Relaxed structures from a DFT study of interstitial N in GaN (P63mc)

They can include metastable forms and reference structures, such as a clean host or a free molecule. Learned potentials proposed many of the starting structures, and made any amorphous part.

A periodic cell (Ga150N151, charge +1, net moment 2 μB), relaxed in r2SCAN:
301
Lattice="15.919 0 0 -7.9595 13.7863 0 0 0 15.5531" pbc="T T T"
Ga -0.003 1.839 0.004
Ga 3.178 1.833 0.006
Ga 6.364 1.835 0
Ga 9.547 1.837 0.004
Ga 12.734 1.84 0.003
Ga -1.595 4.595 0.003
Ga 1.582 4.594 0.008
Ga 4.763 4.568 0.04
Ga 7.956 4.586 0.009
Ga 11.147 4.593 0
Ga -3.185 7.356 0.004
Ga -0.018 7.358 0.01
Ga 3.138 7.37 0.049
Ga 9.557 7.36 0.009
Ga -4.775 10.114 0
Ga -1.6 10.114 0.002
Ga 1.574 10.12 0.006
Ga 4.737 10.141 0.049
Ga 7.977 10.133 0.04
Ga -6.367 12.874 0.006
Ga -3.188 12.869 0.002
Ga -0.009 12.871 0.002
Ga 3.17 12.88 0.01
Ga 6.363 12.875 0.008
N 11.143 4.595 1.948
N 6.363 7.355 1.933
N -0.002 1.839 1.956
N 3.18 1.838 1.956
N 6.364 1.838 1.951
N 9.547 1.838 1.952
N 12.733 1.838 1.954
N -1.594 4.596 1.954
N 1.589 4.597 1.958
N 4.77 4.59 1.976
N 7.957 4.597 1.952
N -3.186 7.355 1.952
N -0.007 7.356 1.959
N 3.169 7.36 1.984
N 9.548 7.353 1.952
N -4.777 10.112 1.951
N -1.597 10.113 1.953
N 1.583 10.115 1.957
N 4.761 10.118 1.984
N 7.961 10.117 1.976
N -6.37 12.869 1.956
N -3.188 12.869 1.954
N -0.005 12.869 1.953
N 3.177 12.871 1.959
N 6.364 12.869 1.958
Ga 1.589 0.92 2.597
Ga 4.772 0.919 2.595
Ga 7.956 0.919 2.593
Ga 11.141 0.923 2.595
Ga 14.325 0.922 2.596
Ga -0.004 3.676 2.596
Ga 3.174 3.672 2.604
Ga 6.366 3.67 2.596
Ga 9.554 3.675 2.587
Ga 12.736 3.676 2.592
Ga -1.597 6.433 2.595
Ga 1.577 6.431 2.606
Ga 4.772 6.436 2.593
Ga 7.953 6.437 2.588
Ga 11.145 6.431 2.587
Ga -3.186 9.193 2.593
Ga -0.008 9.194 2.597
Ga 3.167 9.2 2.614
Ga 6.363 9.192 2.593
Ga 9.556 9.195 2.596
Ga -4.778 11.95 2.595
Ga -1.597 11.95 2.594
Ga 1.584 11.953 2.597
Ga 4.77 11.961 2.606
Ga 7.958 11.958 2.604
N 1.591 0.919 4.549
N 4.774 0.919 4.547
N 7.957 0.919 4.545
N 11.144 0.918 4.546
N 14.327 0.919 4.547
N 0 3.675 4.547
N 6.365 3.671 4.541
N 9.557 3.672 4.535
N 12.737 3.675 4.543
N -1.592 6.433 4.546
N 4.775 6.435 4.548
N 7.96 6.433 4.542
N 11.15 6.43 4.535
N -3.185 9.192 4.544
N -0.003 9.192 4.549
N 6.366 9.19 4.548
N 9.555 9.195 4.541
N -4.777 11.949 4.547
N -1.594 11.949 4.546
N 1.589 11.949 4.549
N 3.179 3.674 4.551
N 1.586 6.431 4.554
N 3.176 9.195 4.558
N 4.775 11.953 4.554
N 7.958 11.953 4.551
Ga -0.001 1.838 5.186
Ga 3.182 1.836 5.189
Ga 6.366 1.834 5.185
Ga 9.551 1.834 5.18
Ga 12.736 1.838 5.183
Ga -1.592 4.594 5.184
Ga 1.588 4.593 5.19
Ga 4.774 4.59 5.175
Ga 7.962 4.582 5.16
Ga 11.147 4.593 5.176
Ga -3.181 7.354 5.18
Ga -0.004 7.355 5.187
Ga 3.177 7.354 5.18
Ga 6.367 7.352 5.18
Ga 9.564 7.356 5.16
Ga -4.773 10.112 5.185
Ga -1.595 10.112 5.185
Ga 1.584 10.114 5.192
Ga 4.77 10.114 5.18
Ga 7.963 10.113 5.175
Ga -6.367 12.869 5.189
Ga -3.185 12.868 5.185
Ga -0.004 12.868 5.185
Ga 3.18 12.869 5.187
Ga 6.367 12.871 5.19
N 0.001 1.837 7.139
N 3.184 1.837 7.142
N 6.367 1.836 7.138
N 9.554 1.829 7.132
N 12.738 1.835 7.136
N -1.588 4.594 7.136
N 1.594 4.594 7.142
N 4.776 4.586 7.129
N 7.967 4.566 7.106
N 11.149 4.591 7.128
N 6.377 7.347 7.147
N -3.175 7.354 7.132
N 0.001 7.355 7.139
N 3.177 7.356 7.133
N 9.58 7.36 7.107
N -4.775 10.111 7.138
N -1.593 10.111 7.138
N 1.59 10.111 7.144
N 4.769 10.113 7.133
N 7.967 10.113 7.129
N -6.367 12.867 7.142
N -3.185 12.867 7.138
N -0.002 12.867 7.138
N 3.182 12.865 7.139
N 6.369 12.866 7.142
Ga 4.756 6.42 7.736
Ga 8.011 6.403 7.687
Ga 6.369 9.214 7.736
Ga 1.592 0.919 7.777
Ga 4.776 0.917 7.777
Ga 7.96 0.917 7.774
Ga 11.147 0.916 7.772
Ga 14.329 0.919 7.777
Ga 0.001 3.674 7.777
Ga 3.183 3.672 7.778
Ga 6.37 3.672 7.767
Ga 9.564 3.663 7.762
Ga 12.741 3.672 7.772
Ga -1.588 6.431 7.772
Ga 1.587 6.432 7.775
Ga 11.16 6.429 7.762
Ga -3.182 9.191 7.774
Ga -0.003 9.192 7.777
Ga 3.18 9.193 7.776
Ga 9.555 9.19 7.767
Ga -4.774 11.948 7.777
Ga -1.594 11.949 7.776
Ga 1.589 11.95 7.777
Ga 4.774 11.952 7.775
Ga 7.962 11.95 7.778
N 8.047 6.382 9.622
N 1.593 0.918 9.73
N 4.776 0.92 9.73
N 7.958 0.92 9.728
N 11.15 0.913 9.724
N 14.331 0.915 9.731
N 0.005 3.674 9.731
N 3.19 3.681 9.736
N 6.37 3.683 9.729
N 9.572 3.659 9.716
N 12.746 3.67 9.725
N -1.584 6.429 9.724
N 1.594 6.433 9.73
N 4.77 6.432 9.707
N 11.168 6.424 9.716
N -3.186 9.191 9.728
N -0.003 9.192 9.731
N 3.182 9.191 9.737
N 6.365 9.196 9.707
N 9.547 9.185 9.729
N -4.777 11.946 9.73
N -1.595 11.949 9.729
N 1.588 11.949 9.731
N 4.777 11.945 9.73
N 7.958 11.94 9.736
Ga 6.435 7.313 10.032
Ga 7.984 4.571 10.339
Ga 9.584 7.343 10.339
Ga 0.002 1.837 10.368
Ga 3.184 1.837 10.364
Ga 6.367 1.838 10.367
Ga 9.559 1.825 10.359
Ga 12.739 1.834 10.365
Ga -1.587 4.593 10.365
Ga 1.592 4.596 10.369
Ga 4.78 4.6 10.368
Ga 11.157 4.587 10.358
Ga -3.169 7.352 10.359
Ga -0.002 7.355 10.363
Ga 3.177 7.357 10.366
Ga -4.776 10.109 10.367
Ga -1.596 10.113 10.367
Ga 1.584 10.114 10.37
Ga 4.768 10.112 10.366
Ga 7.957 10.103 10.368
Ga -6.367 12.866 10.364
Ga -3.185 12.867 10.368
Ga -0.005 12.868 10.367
Ga 3.18 12.867 10.363
Ga 6.367 12.866 10.369
N 6.8 7.103 11.948
N 0.001 1.837 12.322
N 3.181 1.833 12.319
N 6.36 1.849 12.322
N 9.555 1.814 12.312
N 12.737 1.834 12.32
N 8.005 4.521 12.302
N -1.588 4.595 12.32
N 1.587 4.596 12.326
N 4.766 4.609 12.333
N 11.157 4.587 12.317
N -3.161 7.361 12.312
N -0.032 7.365 12.316
N 3.085 7.368 12.324
N 9.638 7.35 12.302
N -4.789 10.11 12.322
N -1.604 10.118 12.32
N 1.571 10.122 12.325
N 7.942 10.11 12.333
N 4.713 10.187 12.325
N -6.365 12.871 12.319
N -3.19 12.87 12.321
N -0.014 12.873 12.32
N 3.157 12.888 12.316
N 6.364 12.871 12.326
N 5.901 7.621 12.67
Ga 1.59 0.92 12.962
Ga 4.774 0.918 12.962
Ga 7.952 0.92 12.958
Ga 11.143 0.923 12.963
Ga 14.33 0.925 12.963
Ga 9.594 3.622 12.96
Ga -0.004 3.67 12.963
Ga 3.164 3.652 12.965
Ga 6.371 3.681 12.968
Ga 12.748 3.668 12.959
Ga 8.227 6.279 12.994
Ga -1.596 6.431 12.963
Ga 1.514 6.432 12.969
Ga 11.211 6.423 12.96
Ga -3.189 9.196 12.958
Ga -0.019 9.199 12.962
Ga 3.149 9.21 12.975
Ga 9.549 9.185 12.969
Ga -4.777 11.949 12.962
Ga -1.601 11.953 12.961
Ga 1.575 11.959 12.962
Ga 4.738 12.015 12.969
Ga 7.971 11.977 12.965
Ga 4.489 6.341 13.095
Ga 6.304 9.485 13.095
N 1.588 0.921 14.914
N 4.771 0.921 14.914
N 7.955 0.923 14.911
N 11.14 0.926 14.915
N 14.325 0.922 14.915
N -0.004 3.676 14.915
N 3.176 3.674 14.917
N 6.361 3.683 14.918
N 9.551 3.677 14.912
N 12.735 3.676 14.911
N -1.6 6.432 14.915
N 1.572 6.435 14.922
N 7.956 6.435 14.889
N 11.142 6.433 14.912
N -3.19 9.191 14.911
N -0.01 9.193 14.915
N 3.175 9.196 14.927
N 9.542 9.193 14.918
N -4.781 11.95 14.914
N -1.598 11.951 14.914
N 1.585 11.955 14.915
N 4.764 11.963 14.922
N 7.957 11.956 14.917
N 4.722 6.416 14.99
N 6.356 9.246 14.99
Ga 6.348 7.363 15.528

A periodic cell (Ga150N151, net moment 1 μB), relaxed in r2SCAN:
301
Lattice="15.919 0 0 -7.9595 13.7863 0 0 0 15.5531" pbc="T T T"
Ga -0.001 1.838 0.004
Ga 3.178 1.833 0.005
Ga 9.55 1.835 0.005
Ga 12.736 1.838 0.003
Ga -1.592 4.595 0.003
Ga 1.586 4.596 0.006
Ga 4.757 4.568 0.038
Ga 7.964 4.587 0.001
Ga -3.182 7.355 0.005
Ga -0.02 7.357 0.01
Ga 9.561 7.353 0.001
Ga -1.601 10.115 0.001
Ga 1.577 10.118 0.003
Ga 7.974 10.139 0.038
Ga -6.366 12.875 0.005
Ga -3.188 12.869 0.002
Ga -0.009 12.872 0.001
Ga 3.17 12.881 0.01
Ga 6.364 12.872 0.006
Ga 3.129 7.368 0.052
Ga 4.735 10.149 0.052
N 7.959 4.593 1.948
N 11.146 4.594 1.949
N 6.365 7.354 1.865
N 9.553 7.354 1.948
N -0.001 1.838 1.957
N 3.18 1.838 1.958
N 6.365 1.836 1.95
N 9.549 1.837 1.955
N 12.734 1.838 1.955
N -1.592 4.596 1.955
N 1.589 4.597 1.959
N 4.771 4.583 1.978
N -3.184 7.355 1.955
N -0.008 7.356 1.961
N 3.162 7.365 1.989
N -4.776 10.113 1.95
N -1.598 10.113 1.954
N 1.58 10.117 1.957
N 4.754 10.123 1.989
N 7.968 10.12 1.978
N -6.369 12.87 1.958
N -3.188 12.869 1.955
N -0.006 12.87 1.954
N 3.177 12.872 1.961
N 6.365 12.868 1.959
Ga 1.591 0.92 2.598
Ga 4.773 0.92 2.594
Ga 7.956 0.92 2.593
Ga 11.141 0.923 2.596
Ga 14.326 0.92 2.595
Ga -0.002 3.676 2.595
Ga 3.177 3.674 2.604
Ga 6.368 3.672 2.592
Ga 9.552 3.678 2.585
Ga 12.736 3.676 2.592
Ga -1.596 6.433 2.596
Ga 1.58 6.432 2.608
Ga 4.788 6.446 2.556
Ga 7.937 6.446 2.555
Ga 11.142 6.432 2.585
Ga -3.187 9.193 2.593
Ga -0.008 9.195 2.597
Ga 3.166 9.201 2.614
Ga 6.363 9.173 2.556
Ga 9.555 9.192 2.592
Ga -4.778 11.949 2.594
Ga -1.597 11.951 2.594
Ga 1.584 11.953 2.597
Ga 4.771 11.959 2.608
Ga 7.958 11.955 2.604
N 4.774 0.92 4.548
N 7.957 0.919 4.545
N 11.144 0.919 4.547
N 14.328 0.919 4.548
N 0 3.675 4.548
N 6.367 3.671 4.54
N 9.557 3.673 4.535
N 12.739 3.674 4.543
N -1.592 6.433 4.547
N 4.777 6.437 4.526
N 7.958 6.434 4.522
N 11.149 6.43 4.535
N -3.185 9.192 4.545
N -0.004 9.193 4.549
N 6.365 9.188 4.526
N 9.555 9.194 4.54
N -4.777 11.949 4.548
N -1.594 11.949 4.547
N 1.588 11.95 4.549
N 1.592 0.919 4.551
N 3.179 3.674 4.553
N 1.586 6.431 4.556
N 3.175 9.196 4.559
N 4.775 11.954 4.556
N 7.959 11.952 4.553
Ga 0 1.838 5.187
Ga 3.184 1.838 5.19
Ga 6.367 1.838 5.186
Ga 9.551 1.837 5.18
Ga 12.736 1.837 5.184
Ga -1.591 4.594 5.184
Ga 1.59 4.593 5.191
Ga 4.776 4.598 5.168
Ga 7.962 4.591 5.157
Ga 11.146 4.593 5.175
Ga -3.183 7.353 5.18
Ga -0.003 7.355 5.188
Ga 3.184 7.352 5.173
Ga 6.368 7.352 5.167
Ga 9.556 7.353 5.157
Ga -4.776 10.111 5.186
Ga -1.595 10.112 5.186
Ga 1.585 10.113 5.192
Ga 4.776 10.11 5.173
Ga 7.957 10.107 5.168
Ga -6.368 12.867 5.19
Ga -3.186 12.868 5.186
Ga -0.003 12.869 5.186
Ga 3.18 12.868 5.188
Ga 6.368 12.869 5.191
N 0.002 1.837 7.14
N 3.185 1.838 7.143
N 6.367 1.837 7.138
N 9.554 1.83 7.131
N 12.739 1.835 7.136
N -1.587 4.593 7.136
N 1.594 4.594 7.142
N 4.777 4.592 7.125
N 7.967 4.573 7.105
N 11.151 4.591 7.127
N 6.377 7.347 7.129
N -3.175 7.354 7.131
N 0.001 7.355 7.139
N 3.181 7.355 7.128
N 9.575 7.357 7.105
N -4.776 10.11 7.138
N -1.594 10.111 7.139
N 1.588 10.112 7.143
N 4.772 10.111 7.128
N 7.963 10.11 7.125
N -6.368 12.866 7.143
N -3.185 12.868 7.139
N -0.002 12.868 7.139
N 3.182 12.865 7.139
N 6.37 12.866 7.142
Ga 4.768 6.429 7.748
Ga 7.998 6.411 7.707
Ga 6.367 9.2 7.748
Ga 1.593 0.918 7.779
Ga 4.777 0.919 7.778
Ga 7.96 0.919 7.775
Ga 11.147 0.916 7.772
Ga 14.33 0.917 7.779
Ga 0.003 3.674 7.779
Ga 3.188 3.677 7.779
Ga 6.37 3.678 7.767
Ga 9.561 3.668 7.762
Ga 12.741 3.673 7.773
Ga -1.588 6.431 7.772
Ga 1.592 6.433 7.773
Ga 11.155 6.429 7.762
Ga -3.184 9.19 7.775
Ga -0.003 9.192 7.779
Ga 3.182 9.191 7.772
Ga 9.551 9.187 7.767
Ga -4.775 11.947 7.778
Ga -1.594 11.949 7.777
Ga 1.589 11.95 7.779
Ga 4.775 11.948 7.773
Ga 7.961 11.944 7.779
N 8.039 6.388 9.633
N 1.595 0.917 9.732
N 4.777 0.921 9.731
N 7.958 0.921 9.729
N 11.152 0.913 9.723
N 14.333 0.914 9.731
N 0.007 3.673 9.731
N 3.192 3.682 9.735
N 6.369 3.684 9.727
N 9.575 3.657 9.712
N 12.748 3.669 9.726
N -1.583 6.429 9.723
N 1.591 6.433 9.725
N 4.768 6.438 9.707
N 11.171 6.423 9.712
N -3.186 9.19 9.729
N -0.004 9.193 9.731
N 3.179 9.193 9.729
N 6.36 9.195 9.707
N 9.545 9.185 9.727
N -4.776 11.946 9.731
N -1.595 11.95 9.73
N 4.776 11.948 9.725
N 7.959 11.937 9.735
N 1.588 11.95 9.731
Ga 6.427 7.318 10.157
Ga 7.985 4.576 10.344
Ga 9.581 7.34 10.344
Ga 0.003 1.836 10.369
Ga 3.186 1.84 10.367
Ga 6.368 1.844 10.369
Ga 9.56 1.827 10.361
Ga 12.741 1.832 10.366
Ga -1.585 4.593 10.366
Ga 1.595 4.597 10.37
Ga 4.783 4.611 10.375
Ga 11.157 4.587 10.359
Ga -3.17 7.35 10.361
Ga 0 7.354 10.364
Ga 3.178 7.357 10.365
Ga -4.781 10.107 10.369
Ga -1.597 10.113 10.369
Ga 1.586 10.113 10.372
Ga 4.768 10.112 10.365
Ga 7.949 10.096 10.375
Ga -6.369 12.864 10.367
Ga -3.186 12.868 10.37
Ga -0.005 12.87 10.369
Ga 3.182 12.866 10.364
Ga 6.367 12.863 10.37
N 6.828 7.087 11.995
N 0.003 1.836 12.323
N 3.183 1.837 12.32
N 6.36 1.849 12.323
N 9.563 1.804 12.312
N 12.741 1.831 12.321
N 8.022 4.489 12.298
N -1.583 4.593 12.321
N 1.589 4.596 12.326
N 4.769 4.621 12.335
N 11.166 4.582 12.317
N -3.149 7.36 12.312
N -0.028 7.364 12.315
N 3.08 7.37 12.314
N 9.675 7.351 12.298
N -4.789 10.111 12.323
N -1.604 10.118 12.321
N 1.571 10.122 12.325
N 7.934 10.102 12.335
N 4.709 10.191 12.314
N -6.368 12.868 12.32
N -3.191 12.871 12.322
N -0.014 12.873 12.321
N 3.16 12.885 12.315
N 6.365 12.869 12.326
Ga 1.593 0.918 12.962
Ga 4.775 0.921 12.962
Ga 7.953 0.923 12.958
Ga 11.148 0.917 12.964
Ga 14.333 0.92 12.964
Ga 9.6 3.615 12.962
Ga 0.002 3.67 12.964
Ga 3.176 3.665 12.966
Ga 6.375 3.691 12.965
Ga 12.753 3.666 12.96
Ga 8.227 6.279 12.959
Ga -1.588 6.431 12.964
Ga 1.526 6.434 12.968
Ga 11.221 6.422 12.962
N 6.019 7.553 12.969
Ga -3.19 9.194 12.958
Ga -0.016 9.198 12.961
Ga 3.161 9.204 12.969
Ga 9.542 9.177 12.965
Ga -4.778 11.948 12.962
Ga -1.601 11.953 12.961
Ga 1.577 11.958 12.961
Ga 4.742 12.004 12.968
Ga 7.966 11.96 12.966
Ga 4.531 6.391 13.087
Ga 6.283 9.423 13.087
N 1.59 0.92 14.914
N 4.772 0.921 14.915
N 7.956 0.923 14.912
N 11.142 0.926 14.916
N 14.327 0.922 14.917
N -0.003 3.674 14.917
N 3.171 3.664 14.918
N 6.361 3.684 14.917
N 9.561 3.666 14.913
N 12.74 3.673 14.913
N -1.599 6.431 14.916
N 1.56 6.435 14.922
N 8.004 6.408 14.877
N 11.157 6.43 14.914
N -3.189 9.191 14.912
N -0.011 9.194 14.916
N 3.173 9.197 14.926
N 9.542 9.192 14.917
N -4.779 11.95 14.915
N -1.598 11.951 14.915
N 1.583 11.956 14.916
N 4.758 11.975 14.922
N 7.963 11.965 14.918
N 4.668 6.391 15.01
N 6.35 9.305 15.01
Ga 6.347 7.364 15.348
Ga 6.365 1.84 15.551
Ga 11.149 4.592 15.551
Ga -4.779 10.111 15.551

A periodic cell (Ga150N151, charge -1), relaxed in r2SCAN:
301
Lattice="15.919 0 0 -7.9595 13.7863 0 0 0 15.5531" pbc="T T T"
Ga 0 1.838 0.004
Ga 3.177 1.832 0.005
Ga 9.55 1.836 0.005
Ga 12.736 1.837 0.003
Ga -1.591 4.594 0.003
Ga 1.587 4.597 0.004
Ga 4.754 4.566 0.039
Ga -3.183 7.354 0.005
Ga -0.02 7.357 0.009
Ga 3.129 7.363 0.05
Ga -1.601 10.114 -0.001
Ga 1.58 10.116 -0.001
Ga 7.973 10.142 0.039
Ga 4.739 10.152 0.05
Ga -6.366 12.875 0.005
Ga -3.189 12.869 0.001
Ga -0.008 12.872 -0.001
Ga 3.17 12.882 0.009
Ga 6.364 12.87 0.004
N 6.363 7.355 1.848
N 6.365 1.835 1.949
N 7.959 4.592 1.941
N 9.554 7.354 1.941
N -4.775 10.113 1.949
N -0.001 1.838 1.958
N 3.179 1.836 1.959
N 9.548 1.836 1.956
N 12.734 1.838 1.957
N -1.592 4.596 1.957
N 1.588 4.596 1.959
N 4.77 4.577 1.982
N 11.147 4.593 1.95
N -3.184 7.356 1.956
N -0.011 7.356 1.962
N 3.155 7.368 1.991
N -1.599 10.114 1.954
N 1.577 10.118 1.954
N 4.748 10.126 1.991
N 7.972 10.123 1.982
N -6.368 12.871 1.959
N -3.188 12.869 1.955
N -0.007 12.87 1.954
N 3.175 12.874 1.962
N 6.364 12.869 1.959
Ga 4.793 6.45 2.537
Ga 7.928 6.451 2.537
Ga 6.362 9.167 2.537
Ga 1.591 0.919 2.6
Ga 4.774 0.921 2.594
Ga 7.955 0.921 2.592
Ga 11.14 0.923 2.597
Ga 14.326 0.919 2.596
Ga -0.001 3.676 2.596
Ga 3.178 3.674 2.604
Ga 6.369 3.674 2.588
Ga 9.549 3.68 2.581
Ga 12.735 3.676 2.593
Ga -1.598 6.434 2.597
Ga 1.58 6.432 2.607
Ga 11.138 6.433 2.581
Ga -3.188 9.193 2.592
Ga -0.008 9.195 2.595
Ga 3.165 9.201 2.611
Ga 9.554 9.19 2.588
Ga -4.779 11.948 2.594
Ga -1.597 11.951 2.593
Ga 1.584 11.952 2.595
Ga 4.77 11.958 2.607
Ga 7.958 11.954 2.604
N 4.774 0.92 4.548
N 7.956 0.92 4.545
N 11.143 0.92 4.548
N 14.328 0.92 4.549
N -0.001 3.675 4.549
N 6.367 3.671 4.537
N 9.557 3.673 4.532
N 12.738 3.674 4.544
N -1.593 6.433 4.548
N 4.774 6.437 4.516
N 7.958 6.434 4.511
N 11.148 6.43 4.532
N -3.186 9.193 4.545
N -0.006 9.193 4.548
N 6.364 9.19 4.516
N 9.555 9.193 4.537
N -4.778 11.949 4.548
N -1.596 11.95 4.547
N 1.586 11.951 4.548
N 1.592 0.919 4.553
N 3.177 3.674 4.553
N 1.582 6.43 4.555
N 3.172 9.197 4.557
N 4.774 11.957 4.555
N 7.958 11.954 4.553
Ga 0 1.838 5.189
Ga 3.183 1.839 5.192
Ga 6.366 1.841 5.186
Ga 9.549 1.839 5.18
Ga 12.736 1.838 5.185
Ga -1.592 4.594 5.185
Ga 1.59 4.594 5.192
Ga 4.777 4.602 5.164
Ga 7.96 4.594 5.152
Ga 11.144 4.595 5.175
Ga -3.186 7.353 5.18
Ga -0.004 7.355 5.188
Ga 3.185 7.352 5.167
Ga 6.366 7.353 5.155
Ga 9.553 7.352 5.152
Ga -4.779 10.109 5.186
Ga -1.597 10.111 5.187
Ga 1.585 10.113 5.192
Ga 4.777 10.109 5.167
Ga 7.954 10.105 5.164
Ga -6.369 12.866 5.192
Ga -3.187 12.869 5.187
Ga -0.004 12.87 5.187
Ga 3.179 12.868 5.188
Ga 6.368 12.869 5.192
N 0.001 1.837 7.141
N 3.184 1.839 7.144
N 6.366 1.839 7.138
N 9.553 1.832 7.131
N 12.739 1.835 7.137
N -1.588 4.593 7.137
N 1.594 4.594 7.142
N 4.777 4.594 7.119
N 7.966 4.573 7.097
N 11.149 4.591 7.126
N 6.375 7.348 7.113
N -3.178 7.354 7.131
N -0.001 7.356 7.138
N 3.178 7.356 7.12
N 9.574 7.358 7.097
N -4.778 10.11 7.138
N -1.596 10.112 7.139
N 1.585 10.113 7.142
N 4.769 10.113 7.12
N 7.961 10.109 7.119
N -6.369 12.866 7.144
N -3.187 12.868 7.14
N -0.004 12.869 7.139
N 3.18 12.866 7.138
N 6.37 12.866 7.142
Ga 4.769 6.434 7.748
Ga 7.992 6.414 7.706
Ga 6.363 9.195 7.749
Ga 1.593 0.918 7.782
Ga 4.776 0.921 7.781
Ga 7.958 0.922 7.777
Ga 11.145 0.917 7.774
Ga 14.329 0.916 7.781
Ga 0.004 3.675 7.781
Ga 3.192 3.682 7.782
Ga 6.37 3.684 7.769
Ga 9.556 3.672 7.766
Ga 12.738 3.674 7.775
Ga -1.59 6.432 7.774
Ga 1.593 6.435 7.772
Ga 11.149 6.431 7.766
Ga -3.188 9.189 7.777
Ga -0.004 9.193 7.78
Ga 3.182 9.191 7.769
Ga 9.545 9.184 7.769
Ga -4.777 11.946 7.781
Ga -1.596 11.95 7.779
Ga 4.774 11.946 7.773
Ga 7.958 11.938 7.782
Ga 1.588 11.95 7.78
N 8.047 6.383 9.615
N 1.595 0.916 9.733
N 4.777 0.921 9.732
N 7.957 0.923 9.73
N 11.151 0.915 9.723
N 14.333 0.914 9.732
N 0.007 3.673 9.732
N 3.196 3.685 9.736
N 6.368 3.687 9.725
N 9.572 3.658 9.713
N 12.748 3.668 9.726
N -1.585 6.429 9.723
N 1.586 6.433 9.721
N 4.759 6.445 9.69
N 11.169 6.424 9.713
N -3.189 9.19 9.73
N -0.007 9.194 9.732
N 3.174 9.196 9.723
N 6.349 9.199 9.691
N 9.542 9.184 9.725
N -4.777 11.945 9.732
N 7.958 11.932 9.736
N -1.597 11.95 9.731
N 1.585 11.952 9.732
N 4.773 11.953 9.721
Ga 6.437 7.312 10.214
Ga 0.004 1.835 10.371
Ga 3.187 1.845 10.369
Ga 9.559 1.832 10.364
Ga 12.74 1.832 10.367
Ga 6.367 1.851 10.371
Ga -1.585 4.593 10.367
Ga 1.599 4.599 10.37
Ga 4.791 4.632 10.382
Ga 7.978 4.59 10.356
Ga 11.153 4.589 10.361
Ga -3.175 7.348 10.364
Ga 9.565 7.338 10.356
Ga -0.001 7.353 10.365
Ga 3.18 7.357 10.363
Ga -4.788 10.103 10.371
Ga -1.599 10.112 10.371
Ga 1.587 10.112 10.374
Ga 4.77 10.11 10.363
Ga 7.935 10.077 10.382
Ga -6.373 12.86 10.369
Ga -3.189 12.869 10.372
Ga -0.006 12.872 10.371
Ga 3.182 12.867 10.365
Ga 6.368 12.858 10.37
N 6.847 7.074 11.965
N 0.004 1.835 12.324
N 3.182 1.837 12.321
N 6.36 1.85 12.324
N 9.569 1.797 12.314
N 12.744 1.828 12.322
N 8.045 4.466 12.301
N -1.579 4.591 12.322
N 1.588 4.594 12.326
N 4.763 4.616 12.337
N 11.177 4.575 12.318
N 9.705 7.342 12.301
N -3.14 7.357 12.314
N -0.028 7.363 12.316
N 3.071 7.367 12.306
N -4.79 10.11 12.324
N -1.605 10.118 12.323
N 1.572 10.121 12.326
N 7.935 10.11 12.337
N 4.706 10.2 12.306
N -6.368 12.869 12.321
N -3.192 12.871 12.324
N -0.014 12.873 12.323
N 3.16 12.885 12.316
N 6.366 12.871 12.326
Ga 8.191 6.299 12.915
Ga 1.595 0.917 12.962
Ga 4.776 0.925 12.961
Ga 7.954 0.927 12.956
Ga 11.15 0.913 12.964
Ga 14.335 0.917 12.964
Ga 9.608 3.613 12.965
Ga 0.005 3.67 12.964
Ga 3.181 3.669 12.967
Ga 6.382 3.708 12.955
Ga 12.758 3.663 12.96
Ga -1.584 6.43 12.964
Ga 1.533 6.435 12.966
Ga 11.226 6.416 12.965
N 5.986 7.573 13.015
Ga -3.193 9.191 12.956
Ga -0.013 9.197 12.96
Ga 3.174 9.196 12.961
Ga 9.531 9.162 12.955
Ga -4.781 11.944 12.961
Ga -1.601 11.953 12.961
Ga 1.58 11.956 12.96
Ga 4.744 11.998 12.966
Ga 7.964 11.953 12.967
Ga 4.563 6.405 13.075
Ga 6.285 9.389 13.075
N 1.59 0.92 14.915
N 4.772 0.92 14.916
N 7.957 0.922 14.912
N 11.142 0.926 14.918
N 14.328 0.922 14.918
N -0.003 3.673 14.918
N 3.166 3.657 14.921
N 6.36 3.683 14.914
N 9.566 3.663 14.918
N 12.743 3.671 14.914
N -1.599 6.43 14.918
N 1.552 6.434 14.922
N 8.012 6.403 14.858
N 11.162 6.427 14.918
N -3.189 9.191 14.912
N -0.012 9.194 14.916
N 3.174 9.196 14.923
N 9.541 9.193 14.914
N -4.778 11.95 14.916
N -1.598 11.951 14.915
N 1.583 11.956 14.916
N 4.755 11.981 14.922
N 7.967 11.972 14.921
N 4.643 6.373 15.027
N 6.354 9.335 15.027
Ga 6.336 7.371 15.244
Ga 6.366 1.845 15.546
Ga 7.964 4.595 15.541
Ga 9.553 7.348 15.541
Ga -4.783 10.108 15.546
Ga 11.15 4.591 15.551
